Computed properties of MgAu3In2 (P-3m1)

This crystal was built from MgRh3In2 (P-3m1; itself a constructed crystal) by replacing Rh by Au.

r2SCAN: meta-GGA DFT (our DFT code), gave the structure
PBEsol: plane-wave DFT (our DFT code), relaxed for itself

Computing times, on virtual CPUs of a shared AMD EPYC server
Method | k-points | One run
r2SCAN (our DFT code) | 10×10×7 | 56 s on 1 CPU
PBEsol (our DFT code) | 10×10×7 | 38 s on 1 CPU
r2SCAN+SOC (our DFT code) | 10×10×7 | 90 s on 4 CPUs
rMS-RPBEl (VASP) | 10×10×7 | not given
HSE06 (our DFT code) | 8×8×6 | 45 s on 6 CPUs
One run is the wall time to compute the 6-atom cell from scratch, at fixed geometry with those k-points, plus any analysis of its bands, orbitals and charges, which differs between methods.

A machine-learned potential finds that this structure, once disturbed, distorts and gains at least 54 meV per atom. The plasma energy is the unscreened one, from the bands' slopes on the Fermi surface, which was sampled on a fine grid of its own, and not on the k-mesh. It is not the plasmon's energy, which is shifted by transitions between bands. Among metals that have been measured, Drude fits to optical data mostly come within 10% of such values for simple and noble metals. They are up to about 40% lower for transition metals and their compounds, and lower still for strongly correlated ones. The mean over directions is a root mean square. Spin-orbit coupling can matter with Au: in tests on metals with 5d elements, it lowered the plasma energy by 5% typically and 17% at most. The product ρλ of resistivity and mean free path follows from the Fermi surface alone, which was sampled on a fine grid of its own, and not on the k-mesh. It assumes one mean free path λ for all electrons, and gives neither ρ nor λ by itself. The smaller it is, the less resistivity a thin film's or wire's surfaces add. As a guide to real films it is rough: among metals that have been measured, fits to resistivity against thickness match it for some, and are larger for most, at times tenfold. The mean over directions is a harmonic one. Spin-orbit coupling can matter with Au: in tests on W and Pt, it raised ρλ by 10 to 25%.

Trigonal, P-3m1 (No. 164), with a = 4.614 Å, c = 6.430 Å
Mg 1a (0, 0, 0)
Au 1b (0, 0, 1/2), 2d (1/3, 2/3, 0.124)
In 2d (2/3, 1/3, 0.330)

At 0 K, the machine-learned potential MACE-MPA-0 finds a vibration that is very soft or unstable.

Property | r2SCAN | PBEsol
Formation energy (eV/atom) | −0.298 | −0.288
Volume per atom (Å³) | 19.76 | 18.91
Drude plasma energy (mean over directions), in eV | 7.97 | 7.49
Resistivity times mean free path, ρλ (mean over directions), in 10⁻¹⁶ Ω m² | 10.0 | 10.7

It has no band gap in r2SCAN. It has none in HSE06 either.